Relaxed structures from a DFT study of Cl substituting for Si at the coincidence interface of Si-terminated CoSi2(111) with N-terminated wurtzite AlN(000-1)

They can include metastable forms and reference structures, such as a clean host or a free molecule. Learned potentials proposed many of the starting structures, and made any amorphous part.

A periodic cell (Al52ClCo36N52Si71), relaxed in r2SCAN with the first 53 atoms held:
212
Lattice="11.2757 0 0 -5.6379 9.765 0 -1.1469 0.1713 22.6088" pbc="T T T"
Co 1.336 0.037 0.411
Co 5.09 0.062 0.425
Co 3.143 3.246 0.444
Co -0.554 3.274 0.433
Co -2.417 6.636 0.377
Co 5.113 6.554 0.401
Co 3.284 9.759 0.373
Co 6.971 3.286 0.582
Si -0.534 5.492 1.172
Si 3.195 5.456 1.185
Si 1.358 8.713 1.197
Si 5.07 2.213 1.343
Si 8.859 2.172 1.307
Si 6.989 5.485 1.274
Si 5.119 8.709 1.316
Si -2.42 8.757 1.317
Si 1.305 2.182 1.351
N 0.176 6.709 19.482
N 4.488 2.232 19.63
N 7.559 2.936 19.614
N -0.649 3.712 19.625
N 2.351 4.533 19.625
N 5.415 5.24 19.62
N -2.798 5.924 19.609
N 3.19 7.514 19.621
N -2.012 8.928 19.637
N 0.988 9.7 19.614
N 9.715 0.719 19.677
N 1.488 1.466 19.693
N -5.023 8.213 19.681
Al 6.229 1.706 20.177
Al 4.09 4 20.186
Al 7.144 4.7 20.184
Al -1.04 5.482 20.207
Al 1.856 6.281 20.202
Al -0.272 8.388 20.196
Al 3.259 0.918 20.273
Al -1.973 2.517 20.271
Al 1.117 3.248 20.291
Al 4.889 6.96 20.266
Al -3.301 7.631 20.295
Al 2.716 9.279 20.291
Al 0.179 0.21 20.4
Si 0.177 4.501 22.486
Si -5.459 7.832 22.547
Si 2.111 7.807 22.468
Si -1.71 7.852 22.473
Si -1.66 1.294 22.553
Si 2.057 1.276 22.568
Si 5.848 1.311 22.583
Si 3.943 4.515 22.59
Si -3.594 4.557 22.588
Co 0.189 6.721 22.59
Si 1.356 6.541 2.701
Si 5.092 6.524 2.74
Si -2.414 6.563 2.741
Si 3.241 9.761 2.747
Si 1.343 0.021 2.787
Si 5.083 0.029 2.773
Si -0.521 3.248 2.772
Si 3.214 3.243 2.789
Si 6.964 3.262 2.837
Co -0.49 5.456 3.426
Co 8.866 2.147 3.529
Co 3.192 5.431 3.464
Co 6.97 5.471 3.51
Co 1.342 8.692 3.455
Co 1.354 2.171 3.62
Co 5.084 2.16 3.626
Co -2.433 8.716 3.585
Co 5.107 8.674 3.562
Si -2.392 4.366 4.125
Si -0.533 1.075 4.325
Si 6.986 1.069 4.337
Si 1.342 4.34 4.336
Si 5.086 4.367 4.283
Si -0.54 7.612 4.258
Si 3.203 7.592 4.286
Si -4.295 7.617 4.354
Si 3.207 1.085 4.459
Si -0.481 5.419 5.723
Si 6.965 5.462 5.748
Si 8.887 2.12 5.772
Si 3.182 5.403 5.763
Si 1.323 8.661 5.76
Si 5.138 8.66 5.832
Si 1.366 2.137 5.909
Si 5.109 2.123 5.88
Si -2.459 8.709 5.871
Co -2.397 4.341 6.343
Co -0.531 7.584 6.538
Co -0.54 1.042 6.595
Co 5.117 4.381 6.607
Co 3.153 7.552 6.583
Co 1.346 4.362 6.749
Co 7.044 1.048 6.761
Co -4.301 7.597 6.774
Co 3.209 1.036 6.881
Si 7.073 3.268 7.064
Si -2.39 6.454 7.07
Si 5.02 6.537 7.14
Si 3.253 9.676 7.127
Si -0.581 3.219 7.154
Si 3.254 3.233 7.26
Si -0.51 9.718 7.297
Si 1.229 6.522 7.414
Si 1.251 0.061 7.606
Si -2.39 4.321 8.59
Si 5.363 3.661 8.726
Si 3.129 7.165 8.83
Si -0.863 7.503 8.782
Si 6.982 0.452 9.009
Si 1.871 4.33 9.008
Si -4.739 7.773 8.991
Co 7.339 2.758 9.26
Co -0.288 3.801 9.31
Co 5.222 5.866 9.265
Co -2.906 6.435 9.269
Co 3.535 2.553 9.422
Co -1.124 9.698 9.452
Cl 9.875 0.507 9.822
Co 1.079 6.461 9.82
Si 5.601 1.802 10.342
Si -1.951 2.606 10.284
Si 7.053 4.842 10.254
Co 2.641 8.744 10.296
Co -4.955 9.68 10.309
Si 1.133 2.516 10.417
Si 3.904 4.459 10.43
Si -1.043 5.589 10.352
Si -3.026 8.276 10.495
Si 2.827 0.846 10.596
Si 4.752 7.556 10.601
Si 0.389 8.517 10.553
N 6.079 1.789 12.136
N -2.006 2.502 12.098
N 7.078 4.801 12.099
N 1.082 3.132 12.181
N 4.028 4.14 12.196
N -1.13 5.509 12.164
N 0.195 0.237 12.33
N 1.878 6.235 12.273
N 4.947 7.113 12.308
N -3.197 7.84 12.258
N -0.176 8.525 12.274
N 2.739 9.281 12.339
N 3.157 0.997 12.373
Al 7.493 3.004 12.639
Al -0.666 3.719 12.693
Al -2.86 6.035 12.712
Al 9.723 0.705 12.75
Al 4.406 2.329 12.811
Al 2.261 4.528 12.78
Al 5.369 5.341 12.776
Al 0.214 6.739 12.792
Al 3.114 7.532 12.803
Al 1.07 9.834 12.827
Al 1.427 1.443 12.944
Al -4.978 8.325 12.851
Al -1.902 9.049 12.883
N 7.534 2.998 14.573
N -0.689 3.736 14.601
N -2.874 5.997 14.614
N 9.72 0.758 14.671
N 4.485 2.282 14.69
N 2.322 4.474 14.677
N 5.376 5.261 14.66
N 0.148 6.754 14.687
N 3.206 7.504 14.711
N -5.006 8.248 14.732
N -1.977 9.014 14.738
N 1.019 9.802 14.707
N 1.465 1.49 14.793
Al -2.001 2.494 15.223
Al 7.113 4.743 15.224
Al -1.141 5.479 15.213
Al 1.906 6.246 15.227
Al 2.776 9.273 15.242
Al 0.156 0.232 15.309
Al 3.207 1.001 15.314
Al 6.231 1.778 15.261
Al 1.027 3.245 15.293
Al 4.059 4.024 15.276
Al 4.94 7.016 15.275
Al -3.284 7.74 15.284
Al -0.248 8.512 15.275
N -1.991 2.484 17.13
N 7.12 4.726 17.125
N -1.132 5.458 17.095
N 1.918 6.243 17.115
N -0.266 8.495 17.143
N 2.772 9.264 17.148
N 0.168 0.223 17.2
N 3.208 0.976 17.196
N 6.235 1.747 17.154
N 1.045 3.237 17.177
N 4.076 4.003 17.165
N 4.946 6.998 17.168
N -3.294 7.719 17.169
Al 0.173 6.725 17.634
Al 4.497 2.241 17.743
Al 7.558 2.974 17.724
Al -0.687 3.727 17.734
Al 2.334 4.511 17.735
Al 5.392 5.251 17.729
Al -2.839 5.967 17.721
Al 3.2 7.508 17.719
Al -1.999 8.972 17.746
Al 1.032 9.737 17.721
Al 9.713 0.729 17.77
Al 1.467 1.476 17.786
Al -5.028 8.238 17.78

A periodic cell (Al52ClCo36N52Si71), relaxed in r2SCAN with the first 53 atoms held:
212
Lattice="11.2757 0 0 -5.6379 9.765 0 -1.1469 0.1713 22.6088" pbc="T T T"
Co 1.336 0.037 0.411
Co 5.09 0.062 0.425
Co 3.143 3.246 0.444
Co -0.554 3.274 0.433
Co -2.417 6.636 0.377
Co 5.113 6.554 0.401
Co 3.284 9.759 0.373
Co 6.971 3.286 0.582
Si -0.534 5.492 1.172
Si 3.195 5.456 1.185
Si 1.358 8.713 1.197
Si 5.07 2.213 1.343
Si 8.859 2.172 1.307
Si 6.989 5.485 1.274
Si 5.119 8.709 1.316
Si -2.42 8.757 1.317
Si 1.305 2.182 1.351
N 0.176 6.709 19.482
N 4.488 2.232 19.63
N 7.559 2.936 19.614
N -0.649 3.712 19.625
N 2.351 4.533 19.625
N 5.415 5.24 19.62
N -2.798 5.924 19.609
N 3.19 7.514 19.621
N -2.012 8.928 19.637
N 0.988 9.7 19.614
N 9.715 0.719 19.677
N 1.488 1.466 19.693
N -5.023 8.213 19.681
Al 6.229 1.706 20.177
Al 4.09 4 20.186
Al 7.144 4.7 20.184
Al -1.04 5.482 20.207
Al 1.856 6.281 20.202
Al -0.272 8.388 20.196
Al 3.259 0.918 20.273
Al -1.973 2.517 20.271
Al 1.117 3.248 20.291
Al 4.889 6.96 20.266
Al -3.301 7.631 20.295
Al 2.716 9.279 20.291
Al 0.179 0.21 20.4
Si 0.177 4.501 22.486
Si -5.459 7.832 22.547
Si 2.111 7.807 22.468
Si -1.71 7.852 22.473
Si -1.66 1.294 22.553
Si 2.057 1.276 22.568
Si 5.848 1.311 22.583
Si 3.943 4.515 22.59
Si -3.594 4.557 22.588
Co 0.189 6.721 22.59
Si 5.106 6.546 2.744
Si -2.414 6.569 2.743
Si 1.359 6.557 2.699
Si 3.258 9.781 2.748
Si 1.358 0.033 2.781
Si 5.094 0.041 2.769
Si -0.516 3.254 2.772
Si 3.22 3.259 2.789
Si 6.974 3.266 2.843
Co -0.491 5.466 3.415
Co 3.202 5.461 3.455
Co 6.973 5.48 3.526
Co 1.354 8.715 3.45
Co 1.364 2.18 3.62
Co 5.088 2.17 3.631
Co 8.883 2.156 3.554
Co -2.416 8.725 3.579
Co 5.134 8.702 3.567
Si -2.386 4.375 4.132
Si 1.357 4.354 4.306
Si 5.087 4.377 4.277
Si -0.519 7.627 4.251
Si 3.233 7.635 4.263
Si -0.513 1.087 4.376
Si 7.001 1.093 4.351
Si -4.28 7.634 4.368
Si 3.213 1.089 4.465
Si -0.485 5.43 5.691
Si 3.214 5.454 5.738
Si 1.386 8.738 5.749
Si 8.916 2.086 5.817
Si 6.964 5.47 5.773
Si 1.383 2.134 5.907
Si 5.094 2.135 5.886
Si -2.406 8.705 5.851
Si 5.168 8.719 5.857
Co -2.384 4.329 6.357
Co -0.465 7.589 6.539
Co 3.236 7.65 6.543
Co 5.062 4.389 6.607
Co -0.491 1.067 6.731
Co 1.371 4.38 6.689
Co 7.072 1.076 6.786
Co -4.244 7.616 6.785
Co 3.196 1.017 6.939
Si -0.555 3.281 7.139
Si 7.022 3.299 7.059
Si -2.341 6.426 7.074
Si 1.388 6.553 7.111
Si 5.086 6.543 7.176
Si 3.223 3.232 7.293
Si -0.459 9.746 7.275
Si 3.316 9.721 7.52
Si -4.339 9.742 7.716
Si -2.453 4.231 8.635
Si 3.255 7.455 8.747
Si -1.098 7.797 8.703
Si 5.24 3.729 8.777
Si -0.572 1.112 9.007
Si 1.691 4.351 8.975
Si -4.711 7.479 9.017
Si 7.002 0.491 9.053
Co 7.185 2.796 9.209
Co 4.456 0.125 9.338
Co 4.899 5.907 9.336
Co -2.752 6.398 9.271
Co 3.429 2.506 9.427
Co -0.441 3.466 9.352
Co 3.399 9.483 9.94
Cl 0.485 7.076 10.137
Si 6.94 4.939 10.192
Si 9.048 2.257 10.304
Co 2.415 6.089 10.274
Co -5.019 9.534 10.321
Si 5.562 1.791 10.362
Si 1.204 2.501 10.447
Si -1.106 5.363 10.351
Si 3.727 4.359 10.542
Si -3.018 8.199 10.535
Si 2.801 0.759 10.647
Si 4.81 7.733 10.601
N 6.045 1.772 12.117
N 9.188 2.441 12.103
N 7.037 4.812 12.053
N -1.122 5.433 12.138
N 1.061 3.097 12.188
N 2.746 9.277 12.152
N 0.18 0.212 12.332
N 4.023 4.045 12.275
N 1.931 6.21 12.291
N 4.912 7.133 12.28
N -3.232 7.79 12.283
N 3.122 0.958 12.404
Al 7.434 2.998 12.643
N -0.28 8.493 12.615
Al 9.691 0.666 12.735
Al -0.709 3.649 12.678
Al -2.863 5.997 12.711
Al 1.019 9.742 12.714
Al 2.26 4.491 12.832
Al 5.327 5.336 12.757
Al 0.195 6.757 12.794
Al 3.112 7.56 12.808
Al 4.393 2.26 12.863
Al -4.994 8.299 12.876
Al 1.405 1.413 12.972
Al -1.948 9.006 12.965
N 7.509 3.001 14.57
N -0.71 3.694 14.59
N -2.877 5.972 14.614
N 9.713 0.734 14.662
N 4.476 2.242 14.727
N 2.312 4.445 14.71
N 5.357 5.258 14.652
N 0.168 6.663 14.704
N 3.187 7.511 14.705
N -5.029 8.228 14.748
N 1.073 9.814 14.668
N 1.443 1.477 14.813
N -2.057 9.005 14.818
Al -0.246 8.495 15.109
Al -2.025 2.469 15.211
Al 7.096 4.735 15.224
Al -1.144 5.443 15.215
Al 1.904 6.225 15.245
Al 0.139 0.215 15.319
Al 6.237 1.745 15.255
Al 1.003 3.227 15.306
Al 4.058 3.999 15.279
Al 4.918 7.005 15.279
Al -3.308 7.713 15.311
Al 2.764 9.275 15.26
Al 3.181 0.981 15.353
N -2 2.471 17.126
N 7.11 4.715 17.127
N -1.141 5.442 17.101
N 1.923 6.234 17.128
N -0.264 8.485 17.077
N 0.159 0.213 17.21
N 3.196 0.973 17.227
N 6.233 1.734 17.155
N 1.034 3.228 17.188
N 4.074 3.994 17.17
N 4.935 6.988 17.172
N -3.31 7.696 17.192
N 2.77 9.255 17.161
Al 0.165 6.73 17.609
Al 4.497 2.232 17.741
Al 7.549 2.962 17.719
Al -0.698 3.717 17.733
Al 2.33 4.502 17.733
Al 5.385 5.243 17.727
Al -2.846 5.952 17.722
Al 3.194 7.502 17.723
Al -1.989 8.955 17.715
Al 1.015 9.717 17.7
Al 9.704 0.722 17.771
Al 1.459 1.468 17.791
Al -5.035 8.227 17.782

A periodic cell (Al52ClCo36N52Si71), relaxed in r2SCAN with the first 53 atoms held:
212
Lattice="11.2757 0 0 -5.6379 9.765 0 -1.1469 0.1713 22.6088" pbc="T T T"
Co 1.336 0.037 0.411
Co 5.09 0.062 0.425
Co 3.143 3.246 0.444
Co -0.554 3.274 0.433
Co -2.417 6.636 0.377
Co 5.113 6.554 0.401
Co 3.284 9.759 0.373
Co 6.971 3.286 0.582
Si -0.534 5.492 1.172
Si 3.195 5.456 1.185
Si 1.358 8.713 1.197
Si 5.07 2.213 1.343
Si 8.859 2.172 1.307
Si 6.989 5.485 1.274
Si 5.119 8.709 1.316
Si -2.42 8.757 1.317
Si 1.305 2.182 1.351
N 0.176 6.709 19.482
N 4.488 2.232 19.63
N 7.559 2.936 19.614
N -0.649 3.712 19.625
N 2.351 4.533 19.625
N 5.415 5.24 19.62
N -2.798 5.924 19.609
N 3.19 7.514 19.621
N -2.012 8.928 19.637
N 0.988 9.7 19.614
N 9.715 0.719 19.677
N 1.488 1.466 19.693
N -5.023 8.213 19.681
Al 6.229 1.706 20.177
Al 4.09 4 20.186
Al 7.144 4.7 20.184
Al -1.04 5.482 20.207
Al 1.856 6.281 20.202
Al -0.272 8.388 20.196
Al 3.259 0.918 20.273
Al -1.973 2.517 20.271
Al 1.117 3.248 20.291
Al 4.889 6.96 20.266
Al -3.301 7.631 20.295
Al 2.716 9.279 20.291
Al 0.179 0.21 20.4
Si 0.177 4.501 22.486
Si -5.459 7.832 22.547
Si 2.111 7.807 22.468
Si -1.71 7.852 22.473
Si -1.66 1.294 22.553
Si 2.057 1.276 22.568
Si 5.848 1.311 22.583
Si 3.943 4.515 22.59
Si -3.594 4.557 22.588
Co 0.189 6.721 22.59
Si 8.869 0.033 2.748
Si -2.412 6.572 2.736
Si 1.356 6.569 2.707
Si 1.346 0.037 2.784
Si 5.107 0.06 2.771
Si -0.534 3.281 2.768
Si 3.222 3.277 2.793
Si 5.106 6.565 2.75
Si 6.995 3.29 2.852
Co -0.505 5.487 3.438
Co 3.211 5.478 3.45
Co 6.98 5.508 3.535
Co 1.343 8.726 3.485
Co 1.335 2.191 3.588
Co 5.11 2.2 3.618
Co 8.897 2.166 3.594
Co -2.401 8.726 3.551
Co 5.09 8.733 3.574
Si -2.396 4.39 4.202
Si 1.348 4.393 4.286
Si 5.09 4.404 4.298
Si -0.512 7.637 4.302
Si 3.195 7.63 4.317
Si -4.296 7.677 4.321
Si -0.513 1.11 4.433
Si 3.227 1.121 4.386
Si 7.005 1.109 4.387
Si -0.495 5.499 5.74
Si 3.204 5.481 5.746
Si 1.367 2.284 5.806
Si 6.967 5.572 5.792
Si -2.298 8.695 5.777
Si 1.348 8.735 5.809
Si 4.974 8.737 5.824
Si 5.121 2.2 5.873
Si 8.919 2.154 5.872
Co -2.41 4.436 6.446
Co 1.367 4.429 6.613
Co 5.093 4.467 6.628
Co 3.141 7.61 6.636
Co 3.258 1.119 6.695
Co -0.481 7.613 6.67
Co -4.305 7.801 6.663
Co 7.081 1.11 6.818
Co -0.511 1.118 6.931
Si -0.543 3.39 7.143
Si 7.016 3.353 7.099
Si -2.441 6.561 7.176
Si 5.08 6.633 7.171
Si 3.213 3.294 7.264
Si -0.498 9.803 7.296
Cl 1.498 0.097 7.55
Si 1.326 6.48 7.518
Si 3.243 9.636 7.585
Si -2.422 4.12 8.746
Si 5.188 3.733 8.787
Si 1.434 4.198 8.902
Si -4.523 7.266 8.945
Si -0.63 7.268 8.928
Si 3.194 7.28 8.898
Si 6.949 0.541 9.045
Co 7.121 2.76 9.243
Si -0.773 0.732 9.265
Co -0.535 3.027 9.304
Co 5.02 5.889 9.272
Co 3.379 2.544 9.417
Co -2.561 6.248 9.386
Co -0.954 9.527 9.47
Co 1.454 6.245 10.09
Si 6.973 4.892 10.189
Co 2.988 9.175 10.169
Si 5.426 1.786 10.343
Si -0.731 5.186 10.291
Si 8.924 2.108 10.354
Si 1.196 2.312 10.441
Si 3.535 4.553 10.376
Si -2.949 8.144 10.473
Si 0.67 8.406 10.53
Co -4.922 9.482 10.527
Si 2.947 0.73 10.604
Si 4.939 7.7 10.57
N 6.026 1.756 12.131
N 9.153 2.372 12.14
N 3.943 4.108 12.148
N 7.038 4.781 12.052
N -1.054 5.345 12.108
N 1.068 3.03 12.166
N 1.883 6.188 12.216
N -0.09 8.459 12.216
N 4.915 7.093 12.269
N -3.142 7.754 12.254
N 2.748 9.243 12.255
N 0.195 0.176 12.418
N 3.193 0.916 12.389
Al 7.419 2.984 12.646
Al -2.816 5.933 12.636
Al -0.706 3.564 12.672
Al 5.306 5.304 12.704
Al 9.718 0.633 12.785
Al 4.37 2.315 12.807
Al 2.219 4.463 12.786
Al 0.207 6.662 12.757
Al 3.12 7.491 12.776
Al 1.073 9.817 12.812
Al -4.96 8.238 12.854
Al -1.842 8.972 12.858
Al 1.459 1.366 12.957
N 7.506 2.97 14.576
N -0.701 3.658 14.588
N 5.354 5.226 14.616
N -2.858 5.936 14.568
N 9.71 0.702 14.693
N 4.47 2.256 14.689
N 2.294 4.442 14.674
N 0.147 6.701 14.655
N 3.187 7.473 14.684
N -4.994 8.188 14.733
N -1.956 8.963 14.72
N 1.027 9.768 14.689
N 1.477 1.443 14.801
Al -2.025 2.447 15.222
Al 7.097 4.719 15.199
Al -1.141 5.417 15.19
Al 1.896 6.212 15.23
Al 0.162 0.182 15.3
Al 3.217 0.953 15.309
Al 6.216 1.748 15.255
Al 1.016 3.194 15.293
Al 4.046 3.998 15.264
Al 4.933 6.975 15.255
Al -3.264 7.682 15.261
Al -0.236 8.466 15.263
Al 2.768 9.233 15.261
N 6.23 1.724 17.149
N -1.999 2.46 17.129
N 7.113 4.711 17.11
N -1.131 5.431 17.08
N 1.915 6.223 17.112
N -0.261 8.469 17.132
N 0.168 0.196 17.196
N 3.211 0.948 17.193
N 1.041 3.211 17.177
N 4.07 3.985 17.157
N 4.939 6.976 17.154
N -3.288 7.691 17.155
N 2.766 9.238 17.155
Al 0.169 6.702 17.633
Al 4.493 2.223 17.74
Al 7.551 2.958 17.719
Al -0.692 3.703 17.732
Al 2.33 4.489 17.734
Al 5.387 5.233 17.725
Al -2.839 5.944 17.715
Al 3.199 7.487 17.723
Al -1.997 8.947 17.742
Al 1.027 9.718 17.723
Al 9.713 0.708 17.769
Al 1.468 1.451 17.783
Al -5.025 8.213 17.771

A periodic cell (Al52ClCo36N52Si71), relaxed in r2SCAN with the first 53 atoms held:
212
Lattice="11.2757 0 0 -5.6379 9.765 0 -1.1469 0.1713 22.6088" pbc="T T T"
Co 1.336 0.037 0.411
Co 5.09 0.062 0.425
Co 3.143 3.246 0.444
Co -0.554 3.274 0.433
Co -2.417 6.636 0.377
Co 5.113 6.554 0.401
Co 3.284 9.759 0.373
Co 6.971 3.286 0.582
Si -0.534 5.492 1.172
Si 3.195 5.456 1.185
Si 1.358 8.713 1.197
Si 5.07 2.213 1.343
Si 8.859 2.172 1.307
Si 6.989 5.485 1.274
Si 5.119 8.709 1.316
Si -2.42 8.757 1.317
Si 1.305 2.182 1.351
N 0.176 6.709 19.482
N 4.488 2.232 19.63
N 7.559 2.936 19.614
N -0.649 3.712 19.625
N 2.351 4.533 19.625
N 5.415 5.24 19.62
N -2.798 5.924 19.609
N 3.19 7.514 19.621
N -2.012 8.928 19.637
N 0.988 9.7 19.614
N 9.715 0.719 19.677
N 1.488 1.466 19.693
N -5.023 8.213 19.681
Al 6.229 1.706 20.177
Al 4.09 4 20.186
Al 7.144 4.7 20.184
Al -1.04 5.482 20.207
Al 1.856 6.281 20.202
Al -0.272 8.388 20.196
Al 3.259 0.918 20.273
Al -1.973 2.517 20.271
Al 1.117 3.248 20.291
Al 4.889 6.96 20.266
Al -3.301 7.631 20.295
Al 2.716 9.279 20.291
Al 0.179 0.21 20.4
Si 0.177 4.501 22.486
Si -5.459 7.832 22.547
Si 2.111 7.807 22.468
Si -1.71 7.852 22.473
Si -1.66 1.294 22.553
Si 2.057 1.276 22.568
Si 5.848 1.311 22.583
Si 3.943 4.515 22.59
Si -3.594 4.557 22.588
Co 0.189 6.721 22.59
Si -2.434 6.564 2.746
Si 1.33 6.55 2.713
Si 3.219 9.775 2.747
Si 5.068 0.031 2.783
Si -0.545 3.249 2.775
Si 3.182 3.249 2.799
Si 6.951 3.263 2.843
Si 5.073 6.535 2.75
Si -4.32 9.784 2.797
Co -0.522 5.46 3.426
Co 8.853 2.153 3.548
Co 3.162 5.45 3.464
Co 6.956 5.477 3.519
Co 1.328 8.699 3.478
Co 1.314 2.163 3.631
Co 5.056 2.167 3.607
Co -2.449 8.711 3.597
Co 5.066 8.687 3.558
Si -2.421 4.369 4.158
Si 6.956 1.086 4.344
Si 1.311 4.342 4.334
Si 5.056 4.377 4.261
Si -0.555 7.614 4.278
Si 3.188 7.602 4.333
Si -0.569 1.059 4.403
Si -4.345 7.633 4.363
Si 3.184 1.09 4.458
Si -0.56 5.436 5.709
Si 8.829 2.112 5.799
Si 3.149 5.42 5.77
Si 6.896 5.5 5.781
Si 1.322 8.698 5.792
Si 1.3 2.094 5.927
Si 5.057 2.154 5.872
Si -2.508 8.7 5.892
Si 5.008 8.656 5.851
Co -2.456 4.357 6.396
Co 5.041 4.391 6.549
Co -0.553 7.566 6.579
Co 6.988 1.093 6.73
Co 1.266 4.345 6.702
Co -4.433 7.649 6.734
Co 3.141 7.556 6.661
Co -0.637 0.984 6.763
Co 3.173 1.063 6.844
Si -0.638 3.221 7.108
Si 6.953 3.323 7.092
Si -2.502 6.476 7.158
Si 3.206 3.267 7.272
Si 1.246 6.484 7.278
Si -0.561 9.744 7.26
Si 4.97 6.445 7.459
Si 3.138 9.67 7.524
Si -4.322 9.79 7.699
Si -2.399 4.295 8.691
Si 5.233 4.151 8.819
Si 2.934 7.373 8.839
Si -0.905 7.623 8.787
Si -4.44 7.29 8.906
Si 6.864 0.67 8.97
Si -0.473 1.412 8.952
Si 1.727 4.423 8.96
Co 7.158 2.96 9.269
Co -0.318 3.645 9.251
Co -2.551 6.359 9.405
Co 3.491 2.788 9.464
Co -0.999 9.738 9.453
Co 4.969 6.39 9.967
Cl 4.835 8.622 9.956
Co 0.947 0.228 10.229
Co 2.609 9.185 10.159
Si 9.12 2.371 10.257
Si 7.071 5.013 10.304
Co 1.861 6.206 10.322
Si 5.511 1.954 10.373
Si 1.256 2.563 10.425
Si -0.653 5.57 10.374
Si -2.946 8.353 10.413
Si 0.542 8.439 10.511
Si 3.042 0.956 10.615
Si 3.653 4.639 10.584
N 6.104 1.819 12.143
N 9.269 2.469 12.069
N 7.136 4.816 12.117
N 1.116 3.125 12.186
N -0.995 5.497 12.169
N 5.02 6.985 12.209
N -3.128 7.855 12.177
N -0.095 8.505 12.225
N 2.808 9.283 12.197
N 0.275 0.234 12.25
N 4.032 4.12 12.282
N 1.952 6.235 12.332
N 3.244 1.015 12.397
Al 7.521 3.018 12.646
Al -2.767 6.048 12.65
Al 9.796 0.691 12.689
Al -0.643 3.686 12.667
Al 3.281 7.512 12.708
Al -4.977 8.252 12.717
Al 5.403 5.322 12.806
Al 0.28 6.754 12.834
Al -1.838 9.041 12.847
Al 1.133 9.836 12.774
Al 1.483 1.418 12.924
Al 4.455 2.349 12.872
Al 2.285 4.506 12.864
N 9.761 0.741 14.624
N 7.571 2.994 14.575
N -0.661 3.717 14.587
N -2.82 5.996 14.576
N 4.523 2.275 14.735
N 2.341 4.471 14.732
N 5.418 5.235 14.697
N 0.198 6.756 14.706
N 3.256 7.514 14.659
N -4.97 8.238 14.655
N -1.931 9.005 14.709
N 1.071 9.797 14.665
N 1.502 1.48 14.778
Al -1.968 2.475 15.205
Al 7.161 4.745 15.218
Al -1.103 5.47 15.198
Al 1.96 6.264 15.232
Al 4.986 7.012 15.238
Al -3.255 7.735 15.239
Al 2.82 9.265 15.221
Al 0.194 0.208 15.27
Al 3.239 0.986 15.309
Al 6.274 1.768 15.258
Al 1.046 3.226 15.3
Al 4.095 4.02 15.302
Al -0.207 8.518 15.266
N -1.969 2.472 17.12
N 7.151 4.723 17.125
N -1.109 5.454 17.088
N 1.946 6.25 17.119
N 4.969 6.999 17.15
N -3.276 7.716 17.143
N -0.244 8.499 17.137
N 2.793 9.261 17.134
N 0.187 0.213 17.177
N 3.224 0.966 17.194
N 6.261 1.738 17.153
N 1.059 3.227 17.183
N 4.095 3.999 17.185
Al 0.193 6.726 17.626
Al 4.516 2.234 17.738
Al 7.579 2.97 17.719
Al -0.673 3.721 17.729
Al 2.35 4.508 17.731
Al 5.414 5.252 17.719
Al -2.818 5.968 17.713
Al 3.228 7.51 17.716
Al -1.984 8.966 17.738
Al 1.054 9.734 17.72
Al 9.734 0.722 17.761
Al 1.482 1.466 17.779
Al -5.008 8.233 17.768
